Relaxed structures: Cmc21 Bi2SiO5(110) on I-42d CuGaSe2(110)

2 cells of Bi2SiO5(110) on 2 of CuGaSe2(110), with [1-10] along [1-10]; the film is strained by +4.0% and −1.7% in the plane and +0.0% along its normal. The learned potential PET-MAD placed the film on the substrate, for up to three pairs of terminations. DFT then relaxed up to 6 Å on each side of the interface, with the rest of the substrate held and the rest of the film rigid, and the same atoms of each slab alone.

The interface (32 Bi, 24 Cu, 24 Ga, 80 O, 48 Se and 16 Si atoms), relaxed in r2SCAN+rVV10:
224
Lattice="4.6083 6.4309 0 -8.9742 6.4309 0 0 0 57.6" pbc="T T F"
Se -3.401 2.473 6.903
Se -5.584 8.904 6.903
Se -7.938 5.701 7.245
Se -1.146 5.7 7.245
Cu -1.494 3.41 7.849
Ga -5.898 6.819 7.823
Ga 0.893 6.819 7.823
Cu -3.676 9.841 7.849
Cu -6.474 9.459 9.045
Cu 0.317 9.459 9.045
Ga -2.25 6.434 9.242
Ga 4.541 6.435 9.242
Se 0.098 2.423 9.258
Se -4.485 5.522 9.253
Se 2.306 5.522 9.253
Se -2.085 8.853 9.258
Ga -1.067 3.226 11.213
Se -7.863 5.647 11.233
Se -1.071 5.647 11.233
Cu -5.586 6.423 11.198
Cu 1.205 6.423 11.198
Se -5.537 8.832 11.189
Se 1.254 8.832 11.189
Ga -3.25 9.657 11.213
Cu 0 0 13.192
Se 0.021 2.399 13.207
Ga -4.487 3.215 13.192
Ga 2.304 3.215 13.192
Se -4.448 5.639 13.176
Se 2.343 5.639 13.176
Cu -2.183 6.431 13.192
Se -2.161 8.83 13.207
Se -3.356 2.424 15.185
Cu -1.091 3.215 15.17
Se -1.07 5.615 15.154
Ga -5.579 6.431 15.17
Ga 1.213 6.431 15.17
Se -5.539 8.855 15.185
Cu -3.274 9.646 15.17
Se -3.253 12.045 15.154
Ga 0 0 17.147
Se 0.039 2.424 17.132
Cu -4.487 3.215 17.147
Cu 2.304 3.215 17.147
Ga -2.183 6.431 17.147
Se -2.144 8.855 17.132
Se -4.466 5.615 17.163
Se 2.326 5.615 17.163
Ga -1.091 3.215 19.125
Se -7.843 5.639 19.141
Se -1.052 5.639 19.141
Cu -5.579 6.431 19.125
Cu 1.213 6.431 19.125
Se -5.557 8.83 19.11
Se 1.234 8.83 19.11
Ga -3.274 9.646 19.125
Cu 0 0 21.103
Se 0.021 2.399 21.119
Ga -4.487 3.215 21.103
Ga 2.304 3.215 21.103
Se -4.448 5.639 21.088
Se 2.343 5.639 21.088
Cu -2.183 6.431 21.103
Se -2.161 8.83 21.119
Se -3.356 2.424 23.096
Cu -1.091 3.215 23.081
Se -1.07 5.615 23.066
Ga -5.579 6.431 23.081
Ga 1.213 6.431 23.081
Se -5.539 8.855 23.096
Cu -3.274 9.646 23.081
Se -3.253 12.045 23.066
Ga -0.019 0.064 25.019
Se -2.11 8.865 24.977
Se 0.037 2.473 25.059
Se -4.439 5.565 25.064
Se 2.321 5.617 25.054
Ga -2.186 6.438 25.064
Cu -6.656 9.64 25.088
Cu 0.207 9.561 25.176
Cu 1.103 6.651 26.876
Ga -3.383 9.691 26.856
Ga -1.22 3.219 27.012
Se -7.759 5.669 26.957
Se -5.583 8.693 27.05
Se -1.092 5.667 27.095
Cu -5.391 6.267 27.142
Se -3.444 2.544 27.28
Cu -0.049 0.337 28.592
Se 2.517 5.634 28.584
Se -1.924 8.894 28.565
Cu -2.591 6.581 28.767
Ga 2.262 3.26 28.943
Se -0.047 2.598 29.132
Se -4.716 5.709 29.367
Ga -4.247 3.582 30.386
Bi 0.902 6.235 30.62
O -6.018 9.326 30.654
O 1.198 8.349 30.754
O -1.654 6.675 30.889
Bi -3.201 9.044 30.856
O -3.591 11.111 31.395
O -1.156 9.682 31.562
O -2.938 4.285 31.652
O 2.699 6.476 31.813
O -7.661 7.513 31.943
Si -2.224 5.691 32.009
Si -6.73 8.812 32.013
Bi -6.484 5.596 32.133
Bi -1.667 2.137 32.2
O 1.322 3.609 32.67
O -3.32 6.577 32.898
O -0.916 5.214 32.96
O -5.438 8.421 33.011
Bi 3.699 5.213 33.367
Bi -0.762 8.468 33.492
Si 0.38 4.529 33.738
Si -4.128 7.742 33.777
O -3.131 2.274 33.87
O -7.674 5.577 34.026
O -3.054 8.925 34.003
O -0.876 0.794 34.158
O -5.372 4.001 34.232
O 1.404 5.656 34.233
O -0.191 3.551 34.875
O -4.641 6.913 35.047
Bi -3.421 4.704 35.143
Bi -7.894 7.893 35.115
Bi 2.025 7.472 35.617
Bi -2.52 10.723 35.654
O -0.494 7.892 35.807
O -4.982 11.105 35.81
O -2.646 3.135 36.591
O -7.133 6.351 36.591
O -0.366 1.572 36.735
O -4.853 4.787 36.735
O -2.025 5.813 36.781
O -6.512 9.028 36.781
Si -1.182 7.149 37.062
Si -5.669 10.364 37.062
Bi -0.717 3.723 37.353
Bi -5.204 6.938 37.353
O 2.286 5.017 37.831
O -2.201 8.232 37.831
O 0.088 6.688 38.066
O -4.399 9.904 38.066
Bi 0.208 0.297 38.544
Bi -4.279 3.513 38.544
Si 1.43 6.058 38.839
Si -3.057 9.274 38.839
O 2.449 7.265 39.135
O -2.038 10.481 39.135
O -2.11 3.857 39.159
O -6.597 7.072 39.159
O 0.163 2.304 39.313
O -4.324 5.519 39.313
O 0.922 5.173 40.081
O -3.565 8.388 40.081
Bi -2.346 6.184 40.266
Bi -6.833 9.4 40.266
Bi -1.581 2.533 40.78
Bi -6.068 5.748 40.78
O -4.038 2.942 40.95
O -8.525 6.157 40.95
O -1.582 4.62 41.731
O -6.069 7.835 41.731
O 0.698 3.057 41.875
O -3.789 6.272 41.875
O -0.961 7.297 41.922
O -5.448 10.513 41.922
Si -0.118 8.633 42.202
Si -4.605 11.849 42.202
Bi 0.347 5.207 42.494
Bi -4.14 8.423 42.494
O 3.35 6.501 42.971
O -1.137 9.716 42.971
O 1.152 8.173 43.207
O -3.336 11.388 43.207
Bi 1.272 1.782 43.684
Bi -3.215 4.997 43.684
Si 2.494 7.543 43.979
Si -1.993 10.758 43.979
O -1.095 2.319 44.275
O -1.046 5.341 44.3
O -5.582 5.534 44.275
O -5.533 8.557 44.3
O 1.227 3.789 44.453
O -3.26 7.004 44.453
O 1.986 6.657 45.222
O -2.501 9.873 45.222
Bi 3.174 4.437 45.349
Bi -1.313 7.652 45.349
Bi -0.497 4.067 45.943
Bi -4.984 7.283 45.943
O -2.81 4.618 46.123
O -7.297 7.833 46.123
O 0.489 8.753 46.488
O -3.998 11.969 46.488
O -0.5 6.141 46.857
O -4.988 9.356 46.857
O 1.858 4.631 47.085
O -2.629 7.846 47.085
Si -3.556 3.661 47.169
Si -8.043 6.877 47.169
Bi 1.316 6.924 47.553
Bi -3.171 10.139 47.553
O -0.297 1.309 47.835
O -4.784 4.524 47.835
O -2.397 3.08 48.24
O -6.884 6.295 48.24
Si -0.984 2.433 48.867
Bi 2.25 3.556 48.873
Si -5.471 5.648 48.867
Bi -2.237 6.771 48.873
O 0.014 3.651 49.039
O -4.473 6.866 49.039
O -0.196 7.878 49.073
O -4.684 11.093 49.073
O -1.372 1.517 50.142
O -5.859 4.733 50.142
O 1.921 5.287 50.113
O -2.567 8.502 50.113
Bi 3.778 5.935 50.647
Bi -0.709 9.151 50.647

The strained slab of Cmc21 Bi2SiO5(110) alone (32 Bi, 80 O and 16 Si atoms), relaxed in r2SCAN+rVV10:
128
Lattice="4.6083 6.4309 0 -8.9742 6.4309 0 0 0 33.6" pbc="T T F"
Bi 0.711 6.515 6.697
Bi -3.777 9.734 6.696
O -1.377 6.367 7.173
O -5.865 9.585 7.172
O 0.728 8.467 7.265
O -3.759 11.686 7.264
O -2.935 4.367 8.316
O 2.094 6.424 8.252
O -7.422 7.584 8.314
O -2.392 9.641 8.25
Bi -2.114 2.29 8.481
Bi -6.602 5.508 8.48
Si -2.1 5.707 8.458
Si -6.587 8.924 8.457
O 1.328 3.624 9.093
O -3.159 6.839 9.094
O -0.793 5.426 9.465
O -5.281 8.64 9.465
Bi 3.473 5.308 9.754
Bi -1.014 8.525 9.753
Si 0.398 4.536 10.156
Si -4.089 7.751 10.156
O 1.34 8.748 10.252
O -3.146 11.964 10.252
O -0.98 0.845 10.463
O -5.467 4.061 10.463
O 1.487 5.497 10.841
O -3.001 8.714 10.841
O -0.292 3.528 11.194
O -4.778 6.743 11.195
Bi 0.982 1.5 11.376
Bi -3.505 4.716 11.376
Bi 1.929 7.561 11.985
Bi -2.558 10.776 11.985
O -0.514 7.926 12.09
O -5.001 11.142 12.09
O -2.694 3.188 12.872
O -7.182 6.403 12.872
O -0.414 1.625 13.016
O -4.901 4.84 13.016
O -2.074 5.865 13.063
O -6.561 9.081 13.063
Si -1.231 7.201 13.343
Si -5.718 10.417 13.343
Bi -0.766 3.775 13.635
Bi -5.253 6.991 13.635
O 2.237 5.069 14.112
O -2.25 8.284 14.112
O 0.039 6.741 14.348
O -4.448 9.956 14.348
Bi 0.159 0.35 14.825
Bi -4.328 3.566 14.825
Si 1.382 6.111 15.121
Si -3.105 9.326 15.121
O -2.159 3.909 15.441
O -6.646 7.125 15.441
O 2.401 7.318 15.416
O -2.086 10.533 15.416
O 0.114 2.357 15.594
O -4.373 5.572 15.594
O 0.873 5.225 16.363
O -3.614 8.441 16.363
Bi 2.092 3.021 16.547
Bi -2.395 6.237 16.547
Bi -1.629 2.586 17.061
Bi -6.116 5.801 17.061
O -4.087 2.994 17.231
O -8.574 6.21 17.231
O -1.631 4.672 18.013
O -6.118 7.888 18.013
O 0.649 3.109 18.156
O -3.838 6.324 18.156
O -1.01 7.35 18.203
O -5.497 10.565 18.203
Si -0.167 8.686 18.483
Si -4.654 11.901 18.483
Bi 0.298 5.26 18.775
Bi -4.189 8.475 18.775
O 3.301 6.554 19.252
O -1.186 9.769 19.252
O 1.103 8.225 19.488
O -3.384 11.441 19.488
Bi 1.223 1.835 19.965
Bi -3.264 5.05 19.965
Si 2.445 7.595 20.261
Si -2.042 10.81 20.261
O -1.144 2.371 20.556
O -1.095 5.394 20.581
O -5.631 5.587 20.556
O -5.582 8.609 20.581
O 1.178 3.841 20.734
O -3.309 7.057 20.734
O 1.937 6.71 21.503
O -2.55 9.925 21.503
Bi 3.126 4.489 21.63
Bi -1.361 7.705 21.63
Bi -0.546 4.12 22.224
Bi -5.033 7.335 22.224
O -2.858 4.671 22.404
O -7.345 7.886 22.404
O 0.44 8.806 22.769
O -4.047 12.021 22.769
O -0.549 6.194 23.139
O -5.036 9.409 23.139
O 1.809 4.683 23.366
O -2.678 7.899 23.366
Si -3.605 3.714 23.45
Si -8.092 6.929 23.45
Bi 1.267 6.976 23.834
Bi -3.22 10.192 23.834
O -0.346 1.361 24.116
O -4.833 4.577 24.116
O -2.446 3.132 24.521
O -6.933 6.348 24.521
Si -1.032 2.485 25.148
Si -5.52 5.701 25.148
Bi 2.201 3.608 25.155
Bi -2.286 6.824 25.155
O -0.035 3.703 25.321
O -4.522 6.919 25.321
O -0.245 7.93 25.355
O -4.732 11.146 25.355
O -1.421 1.57 26.423
O -5.908 4.785 26.423
O 1.872 5.34 26.394
O -2.615 8.555 26.394
Bi 3.729 5.988 26.928
Bi -0.758 9.203 26.928
